Relaxed surfaces of Er6IrI10 (P-1)

Miller indices refer to the conventional cell with roughly a = 7.6 Å, b = 9.5 Å, c = 9.6 Å, alpha = 107.4°, beta = 97.0°, gamma = 104.7°. A slab's termination, or an adsorbate's site, needn't be the most stable one. Unless it was free, the lattice is the bulk crystal's, which may come from another functional.

A (010) slab (12 Er, 20 I and 2 Ir atoms, net moment 2 μB), relaxed in r2SCAN+rVV10:
34
Lattice="7.565 0 0 1.1838 9.471 0 0 0 31.6967" pbc="T T F"
I 3.951 4.422 7.62
I 5.181 0.347 8.404
Er 6.095 3.088 9.239
I 7.803 5.683 9.271
I 1.307 1.746 9.931
Er 2.96 4.399 10.468
I 3.863 7.353 10.791
Er 4.079 0.758 11.202
Ir 5.111 3.218 11.599
Er 6.169 5.664 11.929
I 7.549 8.538 12.372
Er 7.279 2.026 12.692
I 1.356 4.685 13.172
I 2.436 0.7 13.832
Er 4.101 3.31 13.991
I 5.071 6.128 14.775
I 6.369 2.053 15.524
I 1.393 7.547 16.173
I 2.691 3.472 16.921
Er 3.661 6.29 17.705
I 5.327 8.9 17.865
I 6.406 4.915 18.525
Er 8.048 7.575 19.004
I 0.213 1.062 19.325
Er 1.593 3.936 19.768
Ir 2.651 6.382 20.097
Er 3.683 8.843 20.495
I 3.9 2.247 20.906
Er 4.802 5.201 21.228
I 6.455 7.854 21.766
I 7.524 3.917 22.425
Er 1.667 6.512 22.457
I 2.581 9.253 23.292
I 3.812 5.178 24.077

A (001) slab (12 Er, 20 I and 2 Ir atoms, net moment 2 μB), relaxed in r2SCAN+rVV10:
34
Lattice="7.565 0 0 -2.4559 9.1339 0 0 0 32.4569" pbc="T T F"
I 2.751 6.631 7.709
I -0.934 4.661 8.636
I 2.721 2.569 9.305
Er 4.959 7.013 9.692
I 6.419 0.743 10.202
Er 1.797 5.258 10.262
I 0.167 7.875 10.98
Er 4.963 3.548 11.065
Ir 3.945 5.83 11.818
I 0.153 3.813 12.595
Er 2.925 8.12 12.553
Er -1.454 6.427 13.313
I 3.985 1.804 13.403
Er 2.877 4.636 13.968
I -2.368 9.102 14.265
I 1.262 7.076 14.948
I 5.176 5.096 15.955
I 1.49 3.217 16.502
I 5.404 1.237 17.509
I -0.986 8.344 18.192
Er 3.789 3.677 18.489
Er 0.555 1.886 19.144
I 2.682 6.509 19.054
Er 3.742 0.193 19.904
I -1.051 4.5 19.862
Ir 2.722 2.483 20.639
Er 1.704 4.765 21.392
I 6.499 0.438 21.477
Er 4.869 3.055 22.195
I 0.248 7.569 22.255
Er 1.708 1.299 22.765
I 3.945 5.744 23.151
I 0.036 3.652 23.821
I 3.916 1.682 24.748

A (01-1) slab (12 Er, 20 I and 2 Ir atoms, net moment 2 μB), relaxed in r2SCAN+rVV10:
34
Lattice="7.565 0 0 3.6398 10.6071 0 0 0 31.429" pbc="T T F"
I 8.737 6.442 7.707
I 2.362 2.523 9.057
Er 7.743 4.454 9.75
I 4.94 6.032 9.728
Er 9.724 7.391 10.413
I 7.553 9.455 10.512
I 6.069 2.299 11.17
Er 3.325 3.961 11.567
Ir 8.739 5.581 11.934
Er 6.584 7.182 12.22
I 3.859 8.912 12.505
I 2.442 1.738 13.345
Er 7.735 3.713 13.436
I 4.979 5.165 14.02
Er 9.812 6.758 14.092
I 7.493 8.659 14.795
I 6.328 1.438 15.261
I 8.714 4.752 16.168
I 3.624 8.139 16.634
Er 8.869 10.04 17.337
I 2.498 1.026 17.409
Er 7.307 2.478 17.993
I 5.035 4.452 18.084
I 7.258 7.886 18.924
Er 4.532 9.615 19.209
Ir 6.302 0.61 19.495
Er 4.152 2.229 19.862
I 1.408 3.891 20.259
I 3.564 7.343 20.917
Er 8.957 9.406 21.016
I 2.536 0.159 21.701
Er 7.299 1.737 21.679
I 5.115 3.667 22.372
I 9.945 10.356 23.722

A (011) slab (12 Er, 20 I and 2 Ir atoms, net moment 2 μB), relaxed in r2SCAN+rVV10:
34
Lattice="7.565 0 0 -1.2721 15.2887 0 0 0 28.3826" pbc="T T F"
I 1.471 13.647 7.623
I 6.595 0.404 8.289
I 2.709 2.608 8.69
Er 3.615 13.465 9.709
Er 0.501 15.284 9.967
Er 4.928 1.77 10.516
I 2.716 10.727 10.545
I 6.396 12.774 11.018
Ir 2.632 14.886 11.603
I 0.141 1.717 12.063
I 3.954 3.782 12.608
Er 1.593 12.622 12.635
I 0.273 5.827 12.829
Er 4.794 14.518 13.184
Er 2.888 1.004 13.534
I 4.186 7.86 13.534
I 0.219 10.012 13.835
I 3.904 11.895 14.547
Er 2.507 5.615 14.849
I -0.064 14.048 14.848
Er 6.893 7.39 15.199
I 5.122 0.791 15.554
Er 2.53 9.285 15.748
I 1.441 2.836 15.775
I 5.254 4.901 16.319
Ir 1.49 7.021 16.78
I 5.291 9.133 17.365
I 1.407 11.181 17.837
Er 0.466 4.848 17.866
Er 3.622 6.623 18.415
Er 0.507 8.442 18.674
I 2.685 4.011 19.693
I 6.365 6.215 20.093
I 2.652 8.26 20.759

A (01-2) slab (18 Er, 30 I and 3 Ir atoms, net moment 3 μB), relaxed in r2SCAN+rVV10:
51
Lattice="7.565 0 0 -1.4693 17.3832 0 0 0 32.4762" pbc="T T F"
I -0.321 15.84 7.684
I -0.054 2.556 8.181
Er 5.052 17.258 9.152
I 3.366 14.702 9.486
I 3.72 1.305 9.827
Er 0.631 16.015 10.571
Er 0.936 2.231 11.026
I -0.283 13.226 11.143
Ir 6.05 17.321 11.609
I 6.336 4.054 12.015
Er 5.046 14.986 12.143
I 4.805 8.117 12.287
Er 5.37 1.264 12.569
I 3.594 12.175 12.828
I 2.293 16.041 13.305
I 2.641 2.693 13.572
Er 2.598 9.445 13.821
Er 1.035 0.059 14.063
I 0.946 6.882 14.098
I -0.146 10.863 14.529
I 6.043 14.729 15.05
Er 5.783 8.247 15.171
I 6.3 1.478 15.529
Er 4.658 11.879 15.741
I 4.896 5.455 15.775
Ir 3.64 9.528 16.238
Er 2.622 7.177 16.735
I 2.384 13.601 16.701
I 2.449 0.195 16.948
Er 1.496 10.81 17.305
I 1.236 4.327 17.427
I -0.14 8.193 17.948
Er 0.149 1.615 18.413
I 6.334 12.175 18.378
Er 4.681 9.611 18.655
I 4.638 16.363 18.904
I 4.986 3.015 19.171
I 3.686 6.881 19.648
Er 3.379 0.409 19.908
I 2.474 10.94 20.19
Er 2.233 4.071 20.334
I 0.943 15.002 20.461
Ir 1.229 1.735 20.867
I -0.002 5.831 21.333
Er -1.222 16.825 21.45
Er 6.648 3.041 21.905
I 5.029 0.368 22.65
I 3.914 4.354 22.99
Er 2.228 1.798 23.324
I -0.232 16.5 24.295
I 0.035 3.216 24.792

A (100) slab (12 Er, 20 I and 2 Ir atoms, net moment 2 μB), relaxed in r2SCAN+rVV10:
34
Lattice="9.4583 0 0 -2.897 9.0944 0 0 0 30.2299" pbc="T T F"
I 3.833 8.995 7.637
I 1.693 5.412 9.01
Er 4.448 6.491 9.104
I 5.682 3.709 9.581
I -0.005 1.919 10.254
Er 6.739 0.67 10.629
I 3.616 0.134 10.823
Er -2.278 8.378 11.515
Ir 4.623 7.456 11.567
Er 2.06 6.637 11.776
I -0.957 5.683 12.205
Er 5.477 5.127 12.338
I 2.73 3.912 13.065
I 6.417 2.154 13.351
Er 4.601 8.465 14.079
I 0.893 0.32 14.282
I 1.659 7.595 14.802
I 5.571 5.763 15.428
I -0.225 3.943 15.948
Er 2.628 4.893 16.151
I 3.71 2.109 16.879
I 7.396 0.351 17.164
Er 1.753 8.23 17.892
I -1.272 7.675 18.025
Er 5.17 6.72 18.454
Er 0.05 4.98 18.715
Ir 2.606 5.901 18.663
I 6.51 4.129 19.406
Er 3.387 3.593 19.601
I 0.673 2.344 19.976
I 4.444 0.554 20.649
Er 2.782 6.866 21.126
I 5.536 7.946 21.22
I 3.397 4.362 22.593

A (10-1) slab (12 Er, 20 I and 2 Ir atoms, net moment 2 μB), relaxed in r2SCAN+rVV10:
34
Lattice="9.4583 0 0 -4.8614 10.3338 0 0 0 29.6041" pbc="T T F"
I 6.72 2.137 7.781
I -0.039 5.415 8.229
Er 6.762 4.725 9.465
I 3.621 4.42 9.878
I -3.132 7.614 10.357
Er 7.359 1.313 10.57
Er 0.625 4.359 10.982
I 4.587 0.498 11.216
Ir 7.54 3.713 11.698
I 0.906 7.02 12.262
Er 4.972 3.263 12.417
Er -1.974 6.217 12.768
I 3.689 10.02 12.901
I 1.948 2.889 13.367
Er -1.076 2.611 13.881
I 4.552 6.031 13.962
I -2.069 9.046 14.37
I 5.634 2.196 15.234
I -0.987 5.211 15.642
Er 4.641 8.631 15.723
I 1.617 8.353 16.237
I -0.124 1.222 16.703
Er 5.539 5.025 16.836
Er -1.407 7.98 17.187
I 2.659 4.222 17.342
Ir 5.483 7.529 17.906
I 3.84 0.411 18.388
Er 2.94 6.884 18.623
Er -3.794 9.929 19.034
I 6.697 3.628 19.247
I -0.055 6.822 19.726
Er 6.261 6.518 20.139
I 3.604 5.827 21.375
I -3.155 9.105 21.823

A (1-10) slab (12 Er, 20 I and 2 Ir atoms, net moment 2 μB), relaxed in r2SCAN+rVV10:
34
Lattice="9.5447 0 0 3.8091 9.7479 0 0 0 28.1642" pbc="T T F"
I 5.529 5.048 7.649
I 4.554 9.154 8.295
I 9.566 3.571 8.808
Er 2.9 4.334 8.846
I 8.499 7.658 9.504
Er 11.528 8.255 9.477
I 3.85 1.891 10.22
Er 5.29 6.824 10.167
Ir 2.859 6.134 10.813
Er 9.906 5.471 11.193
I 7.578 0.58 11.564
I 6.801 4.71 11.88
Er 3.822 4.096 12.31
I 5.762 8.752 12.624
Er 12.41 7.815 12.932
I 10.486 3.043 13.119
I 9.593 6.996 13.888
I 4.755 1.704 14.276
I 3.862 5.658 15.045
Er 1.938 0.885 15.232
I 12.395 9.697 15.541
Er 10.526 4.605 15.854
I 7.547 3.991 16.285
I 6.77 8.12 16.6
Er 4.442 3.23 16.971
Ir 1.944 2.567 17.352
I 10.498 6.809 17.944
Er 9.058 1.876 17.997
Er 2.82 0.446 18.687
I 5.849 1.043 18.661
Er 1.903 4.367 19.318
I 4.782 5.129 19.356
I 4.059 9.294 19.869
I 8.819 3.652 20.515

A (101) slab (18 Er, 30 I and 3 Ir atoms, net moment 3 μB), relaxed in r2SCAN+rVV10:
51
Lattice="9.4583 0 0 -0.9327 12.8598 0 0 0 32.784" pbc="T T F"
I 5.72 0.405 7.746
I 1.641 1.947 8.145
Er 4.386 2.892 8.806
I 3.761 5.786 8.975
I 1.852 11.346 10.642
Er 5.451 0.034 10.743
I 8.468 0.419 11.013
Er 2.034 1.491 11.126
Ir 4.585 2.333 11.407
I 0.681 4.164 11.749
Er 7.144 3.133 11.871
Er 3.811 4.769 11.899
I 6.534 6.024 12.267
I 2.726 7.748 12.657
I 8.335 9.657 13.178
I 4.637 11.574 13.633
Er 1.688 10.463 13.766
Er 4.588 1.726 14.045
I 1.643 0.595 14.137
I 7.446 2.389 14.726
I 3.5 4.414 14.989
I -0.197 6.059 15.647
Er 2.576 7.405 15.704
I 5.591 8.034 15.903
Er 8.687 9.062 16.115
Ir 1.7 9.852 16.392
Er 4.171 10.641 16.669
I 7.267 11.67 16.881
I 4.529 0.785 17.137
Er 0.824 12.299 17.08
I 0.832 2.43 17.795
I 6.345 4.455 18.058
I 2.689 6.249 18.647
Er -0.255 5.118 18.739
Er 1.712 9.241 19.018
I 8.221 8.13 19.151
I 4.523 10.047 19.606
I 0.673 11.956 20.127
I 7.257 0.82 20.517
Er 0.521 2.075 20.885
Er 6.646 3.711 20.913
I 3.651 2.68 21.035
Ir -0.253 4.511 21.377
Er 2.298 5.353 21.658
I 5.322 6.425 21.771
Er 8.34 6.81 22.041
I 1.548 8.358 22.142
I 0.572 1.059 23.809
Er -0.054 3.952 23.978
I 2.691 4.897 24.639
I 8.071 6.439 25.038

A (1-20) slab (18 Er, 30 I and 3 Ir atoms, net moment 3 μB), relaxed in r2SCAN+rVV10:
51
Lattice="9.5447 0 0 4.7474 14.8837 0 0 0 30.331" pbc="T T F"
I 6.462 9.185 7.575
I 10.544 7.38 7.916
Er 3.88 7.961 8.415
I 4.824 5.155 8.47
I 5.526 12.55 9.949
I 9.448 10.677 10.392
Er 6.346 9.645 10.615
Er 12.512 11.187 10.602
Er 10.791 7.912 10.923
Ir 3.828 8.696 10.89
I 7.774 6.911 11.186
Er 4.766 6.196 11.313
I 1.896 4.853 11.592
I 5.682 3.173 11.969
I 9.567 1.131 12.314
Er 2.87 2.053 12.667
I 8.641 14.122 12.664
Er 3.825 9.279 13.436
I 12.309 12.121 13.374
I 6.718 10.263 13.672
I 10.558 8.105 14.019
I 4.813 6.449 14.443
I 8.461 4.5 14.788
Er 1.961 5.115 14.778
Er 5.448 3.4 15.08
Ir 2.871 2.598 15.165
Er 9.838 1.796 15.251
I 6.825 0.696 15.543
Er 3.781 0.082 15.553
I 5.676 13.631 15.888
I 9.475 11.976 16.312
I 3.771 9.817 16.659
Er 6.664 10.801 16.895
I 7.724 7.959 16.957
Er 2.872 3.143 17.664
I 11.393 5.958 17.667
I 5.719 4.066 18.017
I 9.604 2.023 18.362
I 3.846 0.344 18.739
Er 5.723 13.884 19.018
I 12.26 13.17 19.145
Ir 6.661 11.384 19.441
Er 9.242 12.168 19.408
Er 7.522 8.893 19.729
Er 4.143 10.435 19.716
I 10.586 9.403 19.939
I 4.963 7.53 20.382
I 0.918 0.042 21.861
Er 6.609 12.119 21.916
I 9.49 12.7 22.414
I 4.027 10.895 22.756

A (-111) slab (18 Er, 30 I and 3 Ir atoms, net moment 3 μB), relaxed in r2SCAN+rVV10:
51
Lattice="10.4657 0 0 0.2192 11.4181 0 0 0 34.0801" pbc="T T F"
I 3.777 4.625 7.725
I 0.315 3.111 9.637
Er 5.446 3.555 9.96
I 7.351 5.826 10.035
Er 2.286 5.368 10.311
I 3.587 8.119 10.436
I 7.18 1.571 11.351
Er 2.104 2.053 11.772
Ir 3.777 4.109 11.97
Er 5.285 6.362 12.212
I 0.246 6.59 12.418
I 7.18 8.902 12.797
I 3.712 0.011 13.399
Er 5.291 2.674 13.511
I 0.199 2.55 13.969
Er 2.186 4.845 14.034
I 7.305 4.974 14.249
I 3.768 7.504 14.753
Er 8.959 7.591 14.974
I 0.393 9.921 15.033
Er 5.858 9.726 15.465
I 7.127 0.984 15.564
I 3.956 3.555 16.189
I 0.45 5.805 16.539
Er 5.788 6.162 16.757
Ir 7.386 8.314 17.04
Er 8.985 10.466 17.323
I 3.857 10.823 17.541
I 0.132 1.655 17.891
I 7.427 4.226 18.516
Er 8.914 6.902 18.615
I 3.914 6.707 19.048
Er 5.813 9.036 19.106
I 0.539 9.124 19.327
I 7.248 0.236 19.831
Er 1.902 0.365 20.046
I 3.888 2.66 20.111
Er 9.262 2.536 20.569
I 0.376 5.199 20.681
I 7.592 7.726 21.283
I 4.061 10.038 21.663
Er 9.487 10.266 21.868
Ir 0.31 1.101 22.11
Er 1.984 3.157 22.308
I 7.373 3.639 22.729
I 0.72 8.509 23.644
Er 2.021 11.26 23.769
I 7.422 10.802 24.045
Er 9.107 1.655 24.12
I 3.772 2.099 24.443
I 0.31 0.585 26.355

A (110) slab (18 Er, 30 I and 3 Ir atoms, net moment 3 μB), relaxed in r2SCAN+rVV10:
51
Lattice="9.5447 0 0 1.9325 13.4206 0 0 0 32.6837" pbc="T T F"
I 6.51 13.204 7.705
I 9.321 9.702 8.071
I 8.603 0.452 9.341
Er 6.793 10.663 9.253
I 3.761 10.595 9.841
Er 5.813 0.452 10.382
Er 10.13 11.142 10.707
I 2.986 1.391 11.308
Ir 7.649 11.552 11.597
I 10.407 8.396 11.995
Er 5.136 11.861 12.332
I 3.807 5.379 12.376
I 6.766 2.24 12.797
Er 7.703 9.252 12.96
I 2.059 12.39 13.184
I 4.749 9.188 13.792
Er 8.61 12.644 13.878
Er 3.895 2.881 14.022
I 7.633 6.262 14.104
I 0.851 3.085 14.619
Er 4.707 6.26 15.123
I 5.755 13.329 15.072
Er 7.33 3.565 15.629
I 8.627 10.204 15.618
I 1.923 7.191 16.104
Ir 4.797 3.931 16.342
I 7.671 0.671 16.58
Er 2.265 4.297 17.055
I 2.9 11.079 17.066
Er 4.888 1.602 17.561
I 5.772 7.953 17.611
I 8.744 4.777 18.065
I 1.962 1.6 18.579
Er 5.7 4.98 18.662
Er 2.917 8.638 18.805
I 6.778 12.094 18.892
I 9.468 8.892 19.5
Er 3.824 12.03 19.724
I 2.829 5.621 19.887
I 5.788 2.483 20.308
Er 6.391 9.421 20.352
I 10.665 12.886 20.689
Ir 3.878 9.731 21.087
I 6.609 6.471 21.375
Er 10.942 10.141 21.977
Er 3.781 7.409 22.302
I 7.766 10.687 22.842
I 10.536 7.41 23.343
Er 4.734 10.62 23.431
I 2.206 11.581 24.612
I 5.017 8.078 24.978

A (1-30) slab (24 Er, 40 I and 4 Ir atoms, net moment 4 μB), relaxed in r2SCAN+rVV10:
68
Lattice="9.5447 0 0 -3.859 21.4645 0 0 0 30.4486" pbc="T T F"
I 2.631 1.032 7.605
I 2.839 20.548 7.559
I -2.83 18.393 7.678
Er 5.702 21.155 8.098
I 5.634 1.938 10.644
I 1.692 3.89 10.621
I 5.816 11.782 10.602
I 1.94 13.705 10.638
Er 3.177 20.628 10.608
Er 2.446 0.901 10.68
I -1.962 15.787 10.714
I 3.779 17.501 10.684
Er -2.898 18.872 10.682
I 0.086 19.624 10.707
Ir 5.687 21.403 10.738
Er 8.677 2.438 10.967
Er 4.782 14.542 11.177
Er -3.822 21.456 13.425
I 4.816 4.918 13.588
I 0.939 6.858 13.628
Er 5.673 12.027 13.603
I 6.589 8.936 13.681
I 2.826 10.636 13.665
I -0.818 12.62 13.687
Er 2.195 13.76 13.658
Ir 4.77 14.57 13.732
I 2.903 20.199 13.687
I 2.92 0.951 13.796
Er -2.194 15.37 13.807
I 0.817 16.502 13.752
I -2.83 18.476 13.809
I 8.474 2.784 13.885
Er 3.861 17.112 13.861
Er 3.79 7.676 14.161
Er 4.766 14.599 16.287
I 1.842 3.8 16.639
Er 4.695 5.163 16.588
Er 1.206 6.905 16.642
I 0.083 19.491 16.564
I 7.74 5.773 16.697
Ir 3.786 7.705 16.716
I 5.637 21.324 16.652
I 5.653 2.076 16.762
Er 6.361 8.515 16.79
I -0.17 9.655 16.761
Er 2.884 10.248 16.846
I 5.73 11.639 16.784
I 1.968 13.339 16.768
I -1.927 15.417 16.821
I 3.74 17.357 16.861
Er 2.834 0.819 17.023
Er 3.774 7.733 19.272
Er -0.121 19.837 19.482
Ir 2.87 0.872 19.711
I 8.471 2.651 19.742
I 0.974 6.488 19.735
Er 5.379 1.647 19.841
Er 1.91 3.403 19.767
I 4.777 4.774 19.764
I 6.617 8.57 19.811
I 2.741 10.493 19.847
I -2.68 18.385 19.828
I 2.923 20.337 19.805
Er -3.434 21.374 19.769
Er 2.855 1.12 22.351
I 1.842 3.882 22.771
I -3.619 21.243 22.843
I 5.717 1.727 22.89

A (1-21) slab (18 Er, 30 I and 3 Ir atoms, net moment 3 μB), relaxed in r2SCAN+rVV10:
51
Lattice="11.3101 0 0 2.2148 12.7019 0 0 0 31.0124" pbc="T T F"
I 5.761 4.862 7.686
I 1.713 5.629 8.846
Er 6.526 7.367 9.175
I 7.245 10.221 9.522
I 9.089 6.215 10.12
Er 4.234 4.836 10.326
Er 2.655 8.089 10.31
I 3.186 10.98 10.692
Ir 4.931 7.091 11.295
I 6.581 3.049 11.56
I 10.468 11.852 11.908
Er 5.553 9.511 12.021
Er 7.148 6.066 12.462
I 12.085 7.741 12.56
I 2.726 3.72 12.791
I 6.357 12.45 13.086
Er 8.843 1.698 13.378
Er 3.448 6.688 13.53
I 8.111 8.709 13.633
I 9.68 4.631 13.859
I 0.21 0.69 14.274
Er 5.225 2.363 14.376
Er 8.956 11.657 14.526
I 4.065 9.386 14.824
I 5.771 5.36 15.205
Ir 7.466 1.365 15.506
I 11.375 10.072 15.808
I 1.771 6.046 16.189
Er 8.19 3.775 16.487
Er 9.707 0.367 16.637
I 3.412 2.04 16.739
I 7.466 10.801 17.154
I 9.035 6.723 17.38
Er 2.388 8.743 17.482
Er 6.089 1.032 17.635
I 10.789 2.981 17.926
I 3.111 11.712 18.221
I 5.062 7.691 18.453
Er 9.999 9.365 18.55
Er 11.593 5.921 18.991
I 6.679 3.58 19.104
I 10.565 12.382 19.453
Ir 12.216 8.34 19.717
I 2.651 4.451 20.32
Er 3.182 7.342 20.702
Er 12.913 10.595 20.686
I 8.057 9.216 20.893
I 9.901 5.21 21.49
Er 10.621 8.064 21.838
I 4.124 9.803 22.167
I 11.385 10.57 23.326

A (1-11) slab (12 Er, 20 I and 2 Ir atoms, net moment 2 μB), relaxed in r2SCAN+rVV10:
34
Lattice="10.4657 0 0 3.2987 10.7181 0 0 0 27.7936" pbc="T T F"
I 6.887 4.635 7.661
I 10.401 6.902 8.606
Er 5.279 6.664 9.202
I 3.537 9.036 9.572
Er 8.649 8.819 10.127
Er 8.431 5.23 10.215
I 3.428 4.626 10.266
I 3.748 0.545 10.549
Ir 6.97 7.059 11.234
I 7.264 2.81 11.739
Er 5.463 9.038 11.992
I 10.606 9.286 12.287
Er 5.418 5.237 12.5
I 10.567 5.078 12.569
I 0.34 0.747 13.065
Er 8.54 7.376 13.418
I 3.486 7.262 13.71
I 3.725 3.057 14.084
Er 9.137 2.943 14.376
I 6.871 9.573 14.728
I 7.11 5.241 15.224
Er 1.793 5.082 15.294
I 7.071 1.033 15.507
Er 1.748 1.281 15.801
I 10.413 7.509 16.055
Ir 10.707 3.26 16.56
I 3.463 9.775 17.244
I 3.783 5.693 17.527
Er 9.245 5.09 17.578
Er 9.028 1.5 17.666
I 3.674 1.283 18.222
Er 1.931 3.656 18.591
I 7.275 3.417 19.188
I 10.79 5.684 20.133

A (11-2) slab (18 Er, 30 I and 3 Ir atoms, net moment 3 μB), relaxed in r2SCAN+rVV10:
51
Lattice="11.3101 0 0 -1.2187 13.5041 0 0 0 30.7248" pbc="T T F"
I 3.459 9.918 7.937
I 5.645 0.746 8.075
I 7.522 9.128 8.838
Er 5.844 11.655 8.914
I 8.404 13.324 9.029
I 1.144 12.766 10.395
Er 2.977 10.456 10.801
Er 5.091 0.395 10.99
Ir 5.253 11.67 11.429
I 7.375 2.504 11.672
Er 6.86 9.511 11.749
Er 7.529 13.092 11.874
I 8.169 6.636 12.005
I 9.417 10.818 12.514
I -0.057 1.49 12.656
Er 9.766 4.151 12.911
I 0.968 5.782 12.992
I 1.99 9.948 13.677
I 4.294 0.853 13.943
Er 4.588 11.615 13.922
I 4.99 4.968 14.272
I 6.047 9.006 14.696
Er 6.82 2.649 14.85
Er 7.595 6.262 15.047
I 6.982 13.312 15.01
Ir 9.095 4.048 15.362
Er 10.596 1.834 15.677
I 9.99 8.288 15.715
Er 0.061 5.447 15.875
I -0.385 12.594 16.029
I 1.89 3.128 16.453
I 2.586 7.243 16.782
Er 1.074 9.986 16.803
I 3.672 11.652 17.048
I 5.913 2.314 17.732
Er 8.425 3.945 17.814
I 6.938 6.606 18.069
I 7.555 10.782 18.21
I 10.021 1.46 18.72
Er 9.443 8.508 18.851
Er 10.112 12.089 18.976
I -0.494 5.592 19.052
Ir 0.408 9.93 19.296
Er 1.789 7.701 19.735
Er 2.685 11.145 19.924
I 4.517 8.834 20.33
I 8.568 8.276 21.696
Er -0.182 9.945 21.81
I 9.45 12.472 21.887
I 1.235 7.35 22.649
I 2.203 11.682 22.788

A (010) slab with N added as an adsorbate (6 Er, 10 I, 1 Ir and 1 N atoms, net moment 1 μB), relaxed in RPBE with the first 10 atoms held:
18
Lattice="7.8763 0 0 1.0247 9.9664 0 0 0 23.2204" pbc="T T F"
I 4.416 4.388 6.311
I 5.628 0.24 7.075
Er 6.577 3.006 7.963
I 8.38 5.6 8.076
I 1.605 1.637 8.709
Er 3.395 4.312 9.212
I 4.31 7.352 9.569
Er 4.545 0.601 9.946
Ir 5.572 3.101 10.36
Er 6.599 5.601 10.774
I 7.859 8.922 11.154
Er 7.892 2.043 11.827
N 6.742 3.822 12
I 2.02 4.662 11.999
I 2.947 0.797 12.69
Er 4.944 3.518 13.109
I 5.314 6.416 13.706
I 6.726 1.593 14.666

A (010) slab (6 Er, 10 I and 1 Ir atoms, net moment 1 μB), relaxed in RPBE with the first 10 atoms held:
17
Lattice="7.8763 0 0 1.0247 9.9664 0 0 0 23.2204" pbc="T T F"
I 4.416 4.388 6.311
I 5.628 0.24 7.075
Er 6.577 3.006 7.963
I 8.38 5.6 8.076
I 1.605 1.637 8.709
Er 3.395 4.312 9.212
I 4.31 7.352 9.569
Er 4.545 0.601 9.946
Ir 5.572 3.101 10.36
Er 6.599 5.601 10.774
I 7.857 8.822 11.163
Er 7.748 1.89 11.516
I 1.657 4.569 12.011
I 2.768 0.605 12.644
Er 4.566 3.2 12.756
I 5.5 5.972 13.636
I 6.734 1.838 14.416

A (010) slab with O added as an adsorbate (6 Er, 10 I, 1 Ir and 1 O atoms, net moment 1 μB), relaxed in RPBE with the first 10 atoms held:
18
Lattice="7.8763 0 0 1.0247 9.9664 0 0 0 23.2204" pbc="T T F"
I 4.416 4.388 6.311
I 5.628 0.24 7.075
Er 6.577 3.006 7.963
I 8.38 5.6 8.076
I 1.605 1.637 8.709
Er 3.395 4.312 9.212
I 4.31 7.352 9.569
Er 4.545 0.601 9.946
Ir 5.572 3.101 10.36
Er 6.599 5.601 10.774
I 8.052 8.606 10.801
Er 7.651 1.715 11.703
O 5.53 1.334 11.759
I 1.665 4.467 11.965
I 2.535 0.516 12.707
Er 4.576 2.973 12.864
I 5.401 5.902 13.567
I 6.915 2.178 14.687

A (010) slab with CO added as an adsorbate (1 C, 6 Er, 10 I, 1 Ir and 1 O atoms, net moment 1 μB), relaxed in RPBE with the first 10 atoms held:
19
Lattice="7.8763 0 0 1.0247 9.9664 0 0 0 23.2204" pbc="T T F"
I 4.416 4.388 6.311
I 5.628 0.24 7.075
Er 6.577 3.006 7.963
I 8.38 5.6 8.076
I 1.605 1.637 8.709
Er 3.395 4.312 9.212
I 4.31 7.352 9.569
Er 4.545 0.601 9.946
Ir 5.572 3.101 10.36
Er 6.599 5.601 10.774
I 7.858 8.824 11.151
Er 7.752 1.888 11.501
I 1.655 4.571 11.986
I 2.766 0.571 12.608
Er 4.545 3.202 12.802
I 5.556 6.003 13.627
I 6.797 1.815 14.401
C 3.514 3.345 15.201
O 3.063 3.427 16.246

A (010) slab with CO added as an adsorbate (1 C, 6 Er, 10 I, 1 Ir and 1 O atoms, net moment 1 μB), relaxed in RPBE with the first 10 atoms held:
19
Lattice="7.8763 0 0 1.0247 9.9664 0 0 0 23.2204" pbc="T T F"
I 4.416 4.388 6.311
I 5.628 0.24 7.075
Er 6.577 3.006 7.963
I 8.38 5.6 8.076
I 1.605 1.637 8.709
Er 3.395 4.312 9.212
I 4.31 7.352 9.569
Er 4.545 0.601 9.946
Ir 5.572 3.101 10.36
Er 6.599 5.601 10.774
I 7.86 8.823 11.159
Er 7.75 1.889 11.506
I 1.662 4.568 12.004
I 2.773 0.597 12.637
Er 4.565 3.199 12.761
I 5.514 5.975 13.636
I 6.746 1.832 14.411
O 3.01 3.387 16.025
C 2.565 3.451 17.074

A (010) slab with H added as an adsorbate (6 Er, 1 H, 10 I and 1 Ir atoms), relaxed in RPBE with the first 10 atoms held:
18
Lattice="7.8763 0 0 1.0247 9.9664 0 0 0 23.2204" pbc="T T F"
I 4.416 4.388 6.311
I 5.628 0.24 7.075
Er 6.577 3.006 7.963
I 8.38 5.6 8.076
I 1.605 1.637 8.709
Er 3.395 4.312 9.212
I 4.31 7.352 9.569
Er 4.545 0.601 9.946
Ir 5.572 3.101 10.36
Er 6.599 5.601 10.774
H 4.668 4.456 11.054
I 7.847 8.808 11.156
Er 7.723 1.897 11.467
I 1.625 4.548 12.023
I 2.752 0.541 12.661
Er 4.583 3.071 12.878
I 5.578 5.871 13.713
I 6.783 1.738 14.446
